Na3LiH4Se4 (P2)

This crystal was built from LiHSe (Ama2; itself a constructed crystal) by replacing 75% of the Li by Na in an ordered pattern.

Method
PBEsol: plane-wave DFT (our DFT code), gave the structure
HSE06: hybrid DFT (our DFT code), relaxed for itself
PET-OMAD-S: machine-learned potential, relaxed for itself
r2SCAN: meta-GGA DFT (our DFT code), relaxed for itself

Computing times, on virtual CPUs of a shared AMD EPYC server
Method | k-points | One run
PBEsol (our DFT code) | 5×4×4 | 46 s on 1 CPU
r2SCAN (our DFT code) | 5×4×4 | 40 s on 1 CPU
B3PW91 (VASP) | 3×3×2 | not given
HSE06 (our DFT code) | 4×3×3 | 70 s on 2 CPUs
HSE06 (VASP) | 4×3×3 | not given
PET-OMAD-S | n/a | under 1 s on 1 CPU
One run is the wall time to compute the 12-atom cell from scratch, at fixed geometry with those k-points, plus any analysis of its bands, orbitals and charges, which differs between methods. Semilocal runs correct the energies, forces and stresses of HSE06 (our DFT code) and HSE06 (VASP) for a coarse k-mesh, and a single run's time leaves them out.

The HSE06 k-mesh is coarse, which can put its gap about 0.05 eV off.

Structure
Monoclinic, P2 (No. 3), with a = 6.163 Å, b = 6.075 Å, c = 7.266 Å, β = 96.9°
H 2e (0.057, 0.421, 0.211), 2e (0.579, 0.947, 0.210)
Na 1a (0, 0.967, 0), 1c (1/2, 0.468, 0), 1d (1/2, 0.548, 1/2)
Li 1b (0, 0.036, 1/2)
Se 2e (0.230, 0.256, 0.268), 2e (0.249, 0.780, 0.736)

Li has 4 Se at 2.66 to 2.68 Å.

Properties
Property | PBEsol | HSE06 | PET-OMAD-S | r2SCAN
Band gap (eV) | 2.54 | 3.73 | n/a | 3.19
Formation energy (eV/atom) | −0.582 | −0.681 | −0.580 | −0.703
Volume per atom (Å³) | 22.50 | 23.67 | 22.52 | 23.16
Mean static permittivity | 5.6 | n/a | n/a | 5.0
Bulk modulus (GPa) | 13 | 13 | 13 | 13
Harmonic-mean electron mass (m_e) | 0.353 | 0.378 | n/a | 0.386
Harmonic-mean hole mass (m_e) | n/a | 1.17 | n/a | 1.20

In PBEsol the gap is nearly direct in this ordered cell; the valence edge is mainly Se p; the conduction edge is mainly Na s and Se s. MS1 in the program VASP has no result, as its relaxation didn't settle in 14 steps.

Stability
At 0 K, PBEsol finds no imaginary vibration at the zone centre.